Relaxed surfaces of Pd16Se3 (C222)

Miller indices refer to the conventional cell with roughly a = 16.8 Å, b = 5.6 Å, c = 13.8 Å. A slab's termination, or an adsorbate's site, needn't be the most stable one. Unless it was free, the lattice is the bulk crystal's, which may come from another functional.

A (401) slab (96 Pd and 18 Se atoms, net moment 15 μB), relaxed in r2SCAN:
114
Lattice="5.6126 0 0 2.8063 28.558 0 0 0 26.166" pbc="T T F"
Se 7.059 24.296 7.16
Pd 1.297 7.709 7.331
Pd 4.099 7.7 7.348
Pd 2.64 2.148 7.602
Pd 5.512 2.165 7.57
Se 7.043 15.188 7.78
Pd 2.664 9.96 7.887
Pd 5.551 9.952 7.885
Pd 2.901 20.074 8.029
Pd 5.672 20.098 8.023
Pd 1.276 4.318 8.409
Pd 4.069 4.314 8.41
Se 4.099 11.808 8.445
Pd 4.292 22.373 8.528
Pd 7.091 22.357 8.486
Pd 2.91 16.778 8.815
Pd 2.884 24.702 9.043
Se 4.105 1.016 9.13
Pd 5.69 24.766 9.071
Pd 2.679 6.424 9.217
Pd 5.488 6.422 9.218
Pd 5.747 16.556 9.224
Pd 2.717 13.764 9.302
Se 4.21 26.639 9.792
Pd 7.203 27.264 9.802
Pd 1.29 8.698 9.898
Pd 4.1 8.713 9.928
Pd 4.298 18.776 9.943
Pd 7.086 18.808 9.903
Pd 2.683 2.738 10.313
Pd 5.454 2.78 10.276
Pd 5.499 11.113 10.439
Pd 2.725 11.1 10.459
Pd 2.891 21.095 10.537
Pd 5.698 21.092 10.539
Se 4.07 15.533 10.621
Pd 1.26 4.988 11.126
Pd 4.067 5.053 11.12
Pd 4.299 23.426 11.098
Pd 7.091 23.376 11.131
Se 1.296 12.95 11.25
Pd 2.903 25.709 11.721
Pd 5.672 25.775 11.676
Pd 2.681 7.315 11.819
Pd 5.492 7.312 11.819
Pd 2.875 17.332 11.793
Pd 5.659 17.384 11.86
Se 1.238 1.746 12.007
Pd 1.279 9.685 12.416
Pd 4.087 9.638 12.46
Pd 5.642 14.724 12.489
Pd 4.292 19.734 12.504
Pd 7.101 19.697 12.496
Se 7.109 27.649 12.477
Pd 2.651 3.529 13.04
Pd 5.452 3.501 13.035
Pd 2.646 12.018 13.131
Pd 5.457 11.991 13.126
Pd 2.893 22.039 13.083
Pd 5.695 22.039 13.083
Pd 2.836 0.795 13.677
Pd 4.086 5.835 13.75
Pd 1.281 5.882 13.706
Se 7.109 16.429 13.689
Pd 4.292 24.344 13.662
Pd 7.101 24.381 13.67
Se 4.044 13.774 14.159
Pd 2.685 8.207 14.347
Pd 5.487 8.204 14.347
Pd 5.659 26.694 14.306
Pd 2.903 18.368 14.445
Pd 2.875 26.745 14.373
Pd 5.672 18.302 14.49
Se 4.103 2.569 14.916
Pd 1.261 10.467 15.046
Pd 4.067 10.532 15.04
Pd 7.091 20.702 15.035
Pd 4.299 20.652 15.068
Se 4.07 28.545 15.545
Pd 2.891 22.983 15.629
Pd 5.698 22.986 15.627
Pd 2.693 4.406 15.727
Pd 5.531 4.42 15.707
Pd 2.648 12.739 15.89
Pd 5.49 12.781 15.853
Pd 1.294 6.806 16.238
Pd 4.298 25.301 16.223
Pd 4.096 6.821 16.268
Pd 7.086 25.27 16.263
Pd 7.203 16.813 16.364
Se 4.21 17.439 16.374
Pd 5.523 1.756 16.864
Pd 2.682 9.098 16.948
Pd 5.485 9.095 16.949
Pd 5.747 27.521 16.942
Se 6.911 14.504 17.036
Pd 5.69 19.312 17.095
Pd 2.884 19.375 17.123
Pd 2.91 27.299 17.351
Pd 4.292 21.705 17.638
Se 1.293 3.711 17.721
Pd 7.091 21.721 17.68
Pd 1.263 11.205 17.756
Pd 4.082 11.202 17.757
Pd 2.901 24.004 18.137
Pd 5.672 23.98 18.143
Pd 2.745 5.567 18.281
Pd 5.47 5.559 18.279
Se 4.237 0.332 18.386
Pd 2.706 13.355 18.596
Pd 5.446 13.371 18.564
Pd 1.293 7.819 18.818
Pd 4.103 7.811 18.835
Se 7.059 19.781 19.006

A (113) slab (96 Pd and 18 Se atoms, net moment 14.7 μB), relaxed in r2SCAN with the first 53 atoms held:
114
Lattice="8.8734 0 0 -3.5483 21.0079 0 0 0 27.6761" pbc="T T F"
Pd 6.222 13.988 11.556
Pd 1.776 19.844 11.552
Pd 0.897 10.682 11.721
Se 1.86 8.405 11.759
Pd 5.325 16.577 11.827
Pd 4.445 1.5 11.902
Pd 0.001 13.275 12.06
Pd 4.426 19.181 12.136
Pd 5.223 5.424 12.381
Pd 3.55 10.073 12.41
Pd -0.876 15.899 12.405
Pd 7.103 0.776 12.518
Se 6.212 3.125 12.475
Pd 2.653 12.665 12.686
Pd -1.755 18.483 12.68
Se 7.099 6.996 12.908
Pd 6.204 9.296 12.905
Pd 1.761 15.231 12.976
Pd 0.888 0.12 13.055
Pd 5.338 11.949 13.246
Pd 0.888 17.854 13.322
Pd 0.027 8.663 13.448
Se 2.62 1.813 13.541
Pd 4.438 14.553 13.556
Pd -0.003 20.494 13.62
Pd -0.887 11.286 13.831
Pd 3.532 17.122 13.843
Se 3.465 5.641 14.12
Pd 2.663 7.977 14.057
Pd -1.759 13.874 14.136
Pd 2.656 19.772 14.238
Pd 1.763 10.605 14.395
Pd -2.649 16.475 14.447
Pd 5.298 7.27 14.639
Pd 7.2 2.673 14.731
Pd 0.878 13.206 14.707
Pd 5.325 19.033 14.702
Se 8.028 0.335 14.804
Pd 4.447 9.94 15.014
Pd 0.001 15.795 15.01
Se 0.085 4.356 15.217
Pd -0.878 6.634 15.179
Pd 3.55 12.528 15.285
Pd -0.879 18.459 15.36
Pd 7.099 9.226 15.519
Pd 2.651 15.132 15.594
Pd 3.448 1.375 15.84
Pd 1.775 6.024 15.869
Pd 6.222 11.851 15.864
Se 0.888 20.084 15.933
Pd 1.78 17.735 15.976
Pd 0.878 8.617 16.145
Pd 5.343 14.435 16.138
Se -1.734 14.199 7.187
Pd -2.574 16.441 7.375
Pd 0.075 15.601 7.84
Pd -0.738 18.171 8.236
Se 3.512 12.61 8.317
Pd 2.655 14.9 8.362
Pd 1.824 17.436 8.727
Pd 5.315 14.211 8.835
Pd 0.955 20.017 9.056
Pd 4.407 16.819 9.21
Se 0.008 10.983 9.446
Pd -0.922 13.385 9.384
Pd 3.601 19.353 9.536
Pd 2.744 10.165 9.736
Pd -1.777 16.029 9.894
Pd 6.284 0.871 9.98
Pd 1.718 12.773 9.978
Pd -2.656 18.657 10.025
Pd 0.036 0.169 10.428
Pd 0.891 15.351 10.412
Se 5.256 9.76 10.58
Pd 4.454 12.146 10.581
Pd -0.929 8.832 10.793
Pd 0.017 17.937 10.75
Pd 8.056 2.745 10.968
Pd 3.559 14.671 10.961
Pd -0.885 20.551 10.968
Se 0.949 4.353 11.115
Pd 1.825 2.104 11.22
Pd -1.81 11.415 11.155
Pd 2.677 17.26 11.28
Pd 0.912 5.686 13.149
Pd 4.405 5.26 16.352
Pd -0.029 11.166 16.403
Se 5.248 2.996 16.461
Pd 4.442 17.027 16.498
Pd 3.574 7.869 16.73
Pd -0.896 13.778 16.731
Pd 7.063 4.634 16.751
Pd 2.663 10.47 16.941
Se -2.664 18.63 17.002
Pd -1.762 16.355 17.126
Pd 6.173 7.207 17.247
Pd 1.765 13.041 17.262
Pd -0.106 6.549 17.743
Pd 5.336 9.742 17.66
Pd 0.904 15.664 17.676
Pd 4.449 12.365 17.792
Pd -0.951 9.06 18.137
Se 2.708 17.213 18.201
Pd 3.576 14.943 18.26
Pd -1.74 11.592 18.476
Pd 1.702 8.364 18.625
Pd 6.221 14.188 18.838
Pd 0.842 10.951 18.949
Pd 0.027 13.495 19.31
Pd 3.406 10.204 19.447
Se -0.867 15.746 19.372
Pd 2.595 12.768 19.843
Pd 5.236 11.951 20.31
Se 4.395 14.194 20.498
